Relaxed surfaces of In2Pd5Al (Pbam)

Miller indices refer to the conventional cell with roughly a = 5.6 Å, b = 10.8 Å, c = 4.2 Å. A slab's termination, or an adsorbate's site, needn't be the most stable one. Unless it was free, the lattice is the bulk crystal's, which may come from another functional.

A (201) slab (8 Al, 16 In and 40 Pd atoms), relaxed in r2SCAN:
64
Lattice="10.063 0 0 0 10.9235 0 0 0 22.0595" pbc="T T F"
In 7.054 1.592 7.052
In 2.022 3.869 7.052
Pd 9.604 2.505 7.295
Pd 4.573 2.957 7.295
Pd 2.104 1.113 7.429
Pd 7.136 4.349 7.429
Al 4.897 5.481 7.644
Al 9.929 10.904 7.644
In 7.659 7.069 7.683
In 2.627 9.316 7.683
Pd 4.925 0.027 7.755
Pd 9.957 5.434 7.755
Pd 2.55 6.521 7.891
Pd 5.069 8.019 7.863
Pd 0.037 8.366 7.863
Pd 7.581 9.865 7.891
Pd 6.171 2.582 9.544
Pd 1.139 2.88 9.544
Pd 8.685 1.112 9.572
In 3.623 1.573 9.569
In 8.655 3.889 9.569
Pd 3.653 4.349 9.572
Al 6.364 0.003 9.862
Al 1.332 5.458 9.862
Pd 6.378 5.497 9.93
Pd 1.346 10.888 9.93
Pd 9.042 6.59 10.202
In 4.083 7.037 10.213
Pd 1.55 8.03 10.161
Pd 6.581 8.355 10.161
In 9.114 9.348 10.213
Pd 4.01 9.796 10.202
In 0.105 1.575 11.846
In 5.136 3.886 11.846
Pd 5.208 1.128 11.857
Pd 2.637 2.568 11.898
Pd 7.669 2.893 11.898
Pd 0.177 4.334 11.857
Pd 7.873 0.035 12.129
Pd 2.841 5.426 12.129
Al 7.886 5.465 12.198
Al 2.855 10.92 12.198
Pd 5.565 6.574 12.487
In 0.564 7.035 12.491
Pd 8.079 8.044 12.516
Pd 3.048 8.342 12.516
In 5.595 9.351 12.491
Pd 0.534 9.811 12.487
Pd 1.638 1.059 14.169
Pd 9.181 2.557 14.197
Pd 4.15 2.904 14.197
Pd 6.669 4.403 14.169
Pd 9.325 5.489 14.304
Pd 4.294 10.896 14.304
Al 9.353 0.019 14.416
In 6.592 1.607 14.376
In 1.56 3.855 14.376
Al 4.322 5.443 14.416
Pd 2.083 6.575 14.63
Pd 7.115 9.811 14.63
Pd 4.646 7.967 14.764
Pd 9.678 8.418 14.764
In 7.196 7.054 15.007
In 2.165 9.331 15.007

A (201) slab with H added as an adsorbate (8 Al, 1 H, 16 In and 40 Pd atoms), relaxed in r2SCAN with the first 32 atoms held:
65
Lattice="10.063 0 0 0 10.9235 0 0 0 22.0595" pbc="T T F"
In 7.054 1.592 5.802
In 2.022 3.869 5.802
Pd 9.604 2.505 6.045
Pd 4.573 2.957 6.045
Pd 2.104 1.113 6.179
Pd 7.136 4.349 6.179
Al 4.897 5.481 6.394
In 7.659 7.069 6.433
In 2.627 9.316 6.433
Al 9.929 10.904 6.394
Pd 4.925 0.027 6.505
Pd 9.957 5.434 6.505
Pd 2.55 6.521 6.641
Pd 5.069 8.019 6.613
Pd 0.037 8.366 6.613
Pd 7.581 9.865 6.641
Pd 8.685 1.112 8.322
In 3.623 1.573 8.319
Pd 6.171 2.582 8.294
Pd 1.139 2.88 8.294
In 8.655 3.889 8.319
Pd 3.653 4.349 8.322
Al 6.364 0.003 8.612
Al 1.332 5.458 8.612
Pd 6.378 5.497 8.68
Pd 1.346 10.888 8.68
Pd 1.55 8.03 8.911
Pd 6.581 8.355 8.911
Pd 9.042 6.59 8.952
In 4.083 7.037 8.963
In 9.114 9.348 8.963
Pd 4.01 9.796 8.952
Pd 5.213 1.126 10.609
In 0.11 1.567 10.592
Pd 2.645 2.553 10.648
Pd 7.678 2.893 10.65
In 5.145 3.886 10.588
Pd 0.174 4.334 10.617
Pd 7.877 0.037 10.874
Pd 2.845 5.417 10.899
Al 2.862 10.911 10.946
Al 7.906 5.464 10.962
Pd 5.583 6.57 11.23
In 0.569 7.024 11.223
In 5.602 9.347 11.238
Pd 0.541 9.798 11.244
Pd 8.09 8.045 11.256
Pd 3.054 8.326 11.259
Pd 1.649 1.039 12.922
Pd 9.194 2.545 12.939
Pd 4.181 2.9 12.939
Pd 6.699 4.401 12.915
In 6.615 1.599 13.12
In 1.59 3.818 13.095
Pd 9.381 5.48 13.131
Pd 4.316 10.899 13.053
Al 4.328 5.441 13.157
Al 9.368 10.917 13.164
Pd 2.035 6.572 13.419
Pd 7.141 9.795 13.373
Pd 4.638 7.95 13.511
Pd 9.709 8.346 13.55
In 7.19 7.05 13.741
In 2.19 9.335 13.745
H 0.324 6.695 14.17

A (201) slab with H added as an adsorbate (8 Al, 1 H, 16 In and 40 Pd atoms), relaxed in r2SCAN with the first 32 atoms held:
65
Lattice="10.063 0 0 0 10.9235 0 0 0 22.0595" pbc="T T F"
In 7.054 1.592 5.802
In 2.022 3.869 5.802
Pd 9.604 2.505 6.045
Pd 4.573 2.957 6.045
Pd 2.104 1.113 6.179
Pd 7.136 4.349 6.179
Al 4.897 5.481 6.394
In 7.659 7.069 6.433
In 2.627 9.316 6.433
Al 9.929 10.904 6.394
Pd 4.925 0.027 6.505
Pd 9.957 5.434 6.505
Pd 2.55 6.521 6.641
Pd 5.069 8.019 6.613
Pd 0.037 8.366 6.613
Pd 7.581 9.865 6.641
Pd 8.685 1.112 8.322
In 3.623 1.573 8.319
Pd 6.171 2.582 8.294
Pd 1.139 2.88 8.294
In 8.655 3.889 8.319
Pd 3.653 4.349 8.322
Al 6.364 0.003 8.612
Al 1.332 5.458 8.612
Pd 6.378 5.497 8.68
Pd 1.346 10.888 8.68
Pd 1.55 8.03 8.911
Pd 6.581 8.355 8.911
Pd 9.042 6.59 8.952
In 4.083 7.037 8.963
In 9.114 9.348 8.963
Pd 4.01 9.796 8.952
Pd 5.215 1.115 10.601
In 0.115 1.575 10.6
Pd 2.648 2.574 10.64
Pd 7.671 2.893 10.644
In 5.133 3.875 10.606
Pd 0.181 4.335 10.603
Pd 7.875 0.033 10.873
Pd 2.85 5.429 10.88
Al 7.891 5.462 10.942
Al 2.861 10.921 10.945
Pd 5.578 6.573 11.226
In 0.571 7.04 11.239
In 5.603 9.345 11.236
Pd 0.552 9.828 11.247
Pd 8.089 8.042 11.264
Pd 3.053 8.359 11.274
Pd 9.2 2.553 12.939
Pd 6.663 4.396 12.911
Pd 1.679 1.059 12.97
Pd 4.148 2.892 13.016
Pd 9.312 5.491 13.046
In 6.612 1.609 13.114
In 1.547 3.877 13.111
Pd 4.297 10.872 13.097
Al 9.355 0.021 13.159
Al 4.331 5.448 13.156
Pd 2.09 6.569 13.378
Pd 7.113 9.815 13.376
Pd 4.652 7.961 13.512
Pd 9.67 8.423 13.515
H 3.349 1.357 13.71
In 7.193 7.057 13.751
In 2.156 9.299 13.778

A (201) slab with H added as an adsorbate (8 Al, 1 H, 16 In and 40 Pd atoms), relaxed in r2SCAN with the first 32 atoms held:
65
Lattice="10.063 0 0 0 10.9235 0 0 0 22.0595" pbc="T T F"
In 7.054 1.592 5.802
In 2.022 3.869 5.802
Pd 9.604 2.505 6.045
Pd 4.573 2.957 6.045
Pd 2.104 1.113 6.179
Pd 7.136 4.349 6.179
Al 4.897 5.481 6.394
In 7.659 7.069 6.433
In 2.627 9.316 6.433
Al 9.929 10.904 6.394
Pd 4.925 0.027 6.505
Pd 9.957 5.434 6.505
Pd 2.55 6.521 6.641
Pd 5.069 8.019 6.613
Pd 0.037 8.366 6.613
Pd 7.581 9.865 6.641
Pd 8.685 1.112 8.322
In 3.623 1.573 8.319
Pd 6.171 2.582 8.294
Pd 1.139 2.88 8.294
In 8.655 3.889 8.319
Pd 3.653 4.349 8.322
Al 6.364 0.003 8.612
Al 1.332 5.458 8.612
Pd 6.378 5.497 8.68
Pd 1.346 10.888 8.68
Pd 1.55 8.03 8.911
Pd 6.581 8.355 8.911
Pd 9.042 6.59 8.952
In 4.083 7.037 8.963
In 9.114 9.348 8.963
Pd 4.01 9.796 8.952
Pd 5.214 1.133 10.606
In 0.116 1.582 10.588
In 5.135 3.887 10.591
Pd 0.177 4.338 10.602
Pd 2.665 2.57 10.677
Pd 7.663 2.908 10.659
Pd 7.89 0.039 10.873
Pd 2.846 5.427 10.886
Al 2.861 10.921 10.942
Al 7.885 5.46 10.956
Pd 5.585 6.573 11.232
In 0.56 7.034 11.231
In 5.601 9.355 11.232
Pd 0.546 9.815 11.236
Pd 8.087 8.048 11.262
Pd 3.048 8.347 11.269
Pd 1.651 1.069 12.916
Pd 9.186 2.549 12.942
Pd 4.167 2.923 13.017
Pd 6.65 4.39 12.969
Pd 4.292 10.903 13.045
In 6.616 1.572 13.07
In 1.548 3.865 13.105
Al 4.273 5.531 13.122
Pd 9.304 5.485 13.054
Al 9.375 0.015 13.167
Pd 2.04 6.593 13.394
Pd 7.129 9.808 13.372
Pd 4.647 8.002 13.517
Pd 9.687 8.414 13.512
In 7.196 7.073 13.76
In 2.167 9.341 13.767
H 5.104 4.029 14.01

A (201) slab with S added as an adsorbate (8 Al, 16 In, 40 Pd and 1 S atoms), relaxed in r2SCAN with the first 32 atoms held:
65
Lattice="10.063 0 0 0 10.9235 0 0 0 22.0595" pbc="T T F"
In 7.054 1.592 5.802
In 2.022 3.869 5.802
Pd 9.604 2.505 6.045
Pd 4.573 2.957 6.045
Pd 2.104 1.113 6.179
Pd 7.136 4.349 6.179
Al 4.897 5.481 6.394
In 7.659 7.069 6.433
In 2.627 9.316 6.433
Al 9.929 10.904 6.394
Pd 4.925 0.027 6.505
Pd 9.957 5.434 6.505
Pd 2.55 6.521 6.641
Pd 5.069 8.019 6.613
Pd 0.037 8.366 6.613
Pd 7.581 9.865 6.641
Pd 8.685 1.112 8.322
In 3.623 1.573 8.319
Pd 6.171 2.582 8.294
Pd 1.139 2.88 8.294
In 8.655 3.889 8.319
Pd 3.653 4.349 8.322
Al 6.364 0.003 8.612
Al 1.332 5.458 8.612
Pd 6.378 5.497 8.68
Pd 1.346 10.888 8.68
Pd 1.55 8.03 8.911
Pd 6.581 8.355 8.911
Pd 9.042 6.59 8.952
In 4.083 7.037 8.963
In 9.114 9.348 8.963
Pd 4.01 9.796 8.952
Pd 5.218 1.115 10.597
In 0.105 1.558 10.633
Pd 2.638 2.556 10.645
In 5.145 3.875 10.582
Pd 0.174 4.318 10.602
Pd 7.691 2.882 10.652
Pd 2.855 5.428 10.861
Al 7.887 5.452 10.937
Al 2.851 0 10.954
Pd 7.899 0.026 10.95
Pd 5.57 6.563 11.234
In 0.571 7.021 11.218
In 5.589 9.34 11.212
Pd 8.076 8.021 11.273
Pd 3.05 8.343 11.261
Pd 0.539 9.813 11.28
Pd 4.172 2.884 12.931
Pd 6.676 4.369 12.904
Pd 1.706 1.139 12.953
Pd 9.173 2.622 12.98
Pd 9.32 5.465 13.036
Pd 4.3 10.869 13.048
In 6.6 1.57 13.089
In 1.607 3.907 13.064
Al 4.341 5.42 13.157
Al 9.286 10.721 13.27
Pd 2.103 6.574 13.361
Pd 7.024 9.719 13.395
Pd 4.641 7.944 13.507
Pd 9.691 8.269 13.52
In 7.176 6.99 13.763
In 2.157 9.32 13.751
S 0.014 1.251 14.751

A (201) slab with S added as an adsorbate (8 Al, 16 In, 40 Pd and 1 S atoms), relaxed in r2SCAN with the first 32 atoms held:
65
Lattice="10.063 0 0 0 10.9235 0 0 0 22.0595" pbc="T T F"
In 7.054 1.592 5.802
In 2.022 3.869 5.802
Pd 9.604 2.505 6.045
Pd 4.573 2.957 6.045
Pd 2.104 1.113 6.179
Pd 7.136 4.349 6.179
Al 4.897 5.481 6.394
In 7.659 7.069 6.433
In 2.627 9.316 6.433
Al 9.929 10.904 6.394
Pd 4.925 0.027 6.505
Pd 9.957 5.434 6.505
Pd 2.55 6.521 6.641
Pd 5.069 8.019 6.613
Pd 0.037 8.366 6.613
Pd 7.581 9.865 6.641
Pd 8.685 1.112 8.322
In 3.623 1.573 8.319
Pd 6.171 2.582 8.294
Pd 1.139 2.88 8.294
In 8.655 3.889 8.319
Pd 3.653 4.349 8.322
Al 6.364 0.003 8.612
Al 1.332 5.458 8.612
Pd 6.378 5.497 8.68
Pd 1.346 10.888 8.68
Pd 1.55 8.03 8.911
Pd 6.581 8.355 8.911
Pd 9.042 6.59 8.952
In 4.083 7.037 8.963
In 9.114 9.348 8.963
Pd 4.01 9.796 8.952
Pd 5.217 1.122 10.605
In 0.109 1.578 10.584
Pd 2.641 2.568 10.645
Pd 7.675 2.916 10.648
In 5.137 3.889 10.589
Pd 0.191 4.337 10.597
Pd 7.872 0.042 10.895
Pd 2.846 5.433 10.879
Al 7.889 5.478 10.951
Al 2.872 10.919 10.951
Pd 5.564 6.586 11.242
In 0.559 7.049 11.243
Pd 0.547 9.816 11.22
Pd 8.053 8.023 11.304
Pd 3.068 8.337 11.266
In 5.617 9.346 11.274
Pd 1.651 1.07 12.919
Pd 9.21 2.565 12.93
Pd 4.15 2.934 12.941
Pd 6.674 4.43 12.919
Pd 9.358 5.459 13.04
Pd 4.299 0.023 13.054
Al 9.369 0.036 13.131
In 6.606 1.678 13.099
In 1.577 3.865 13.128
Al 4.339 5.475 13.158
Pd 2.099 6.583 13.37
Pd 7.132 9.941 13.437
Pd 9.686 8.446 13.512
Pd 4.602 8.023 13.589
In 2.163 9.344 13.738
In 7.303 6.918 13.901
S 6.214 8.694 15.238

A (201) slab with S added as an adsorbate (8 Al, 16 In, 40 Pd and 1 S atoms), relaxed in r2SCAN with the first 32 atoms held:
65
Lattice="10.063 0 0 0 10.9235 0 0 0 22.0595" pbc="T T F"
In 7.054 1.592 5.802
In 2.022 3.869 5.802
Pd 9.604 2.505 6.045
Pd 4.573 2.957 6.045
Pd 2.104 1.113 6.179
Pd 7.136 4.349 6.179
Al 4.897 5.481 6.394
In 7.659 7.069 6.433
In 2.627 9.316 6.433
Al 9.929 10.904 6.394
Pd 4.925 0.027 6.505
Pd 9.957 5.434 6.505
Pd 2.55 6.521 6.641
Pd 5.069 8.019 6.613
Pd 0.037 8.366 6.613
Pd 7.581 9.865 6.641
Pd 8.685 1.112 8.322
In 3.623 1.573 8.319
Pd 6.171 2.582 8.294
Pd 1.139 2.88 8.294
In 8.655 3.889 8.319
Pd 3.653 4.349 8.322
Al 6.364 0.003 8.612
Al 1.332 5.458 8.612
Pd 6.378 5.497 8.68
Pd 1.346 10.888 8.68
Pd 1.55 8.03 8.911
Pd 6.581 8.355 8.911
Pd 9.042 6.59 8.952
In 4.083 7.037 8.963
In 9.114 9.348 8.963
Pd 4.01 9.796 8.952
Pd 5.213 1.124 10.608
In 0.11 1.572 10.589
Pd 2.645 2.553 10.642
In 5.139 3.887 10.588
Pd 0.168 4.339 10.614
Pd 7.671 2.894 10.653
Pd 7.873 0.029 10.874
Pd 2.846 5.427 10.905
Al 2.862 10.906 10.945
Al 7.902 5.463 10.955
Pd 5.587 6.566 11.23
In 5.604 9.339 11.248
Pd 0.538 9.811 11.223
In 0.578 7.03 11.256
Pd 8.094 8.04 11.262
Pd 3.057 8.318 11.264
Pd 1.666 1.033 12.924
Pd 9.201 2.54 12.936
Pd 4.182 2.893 12.932
Pd 6.676 4.417 12.918
Pd 4.335 10.915 13.049
In 6.621 1.613 13.114
In 1.604 3.798 13.08
Pd 9.382 5.43 13.128
Al 9.384 0.021 13.16
Al 4.31 5.437 13.165
Pd 7.151 9.815 13.374
Pd 2.05 6.547 13.475
Pd 4.66 7.926 13.516
Pd 9.734 8.455 13.551
In 7.222 7.06 13.76
In 2.241 9.347 13.753
S 0.192 6.645 15.012
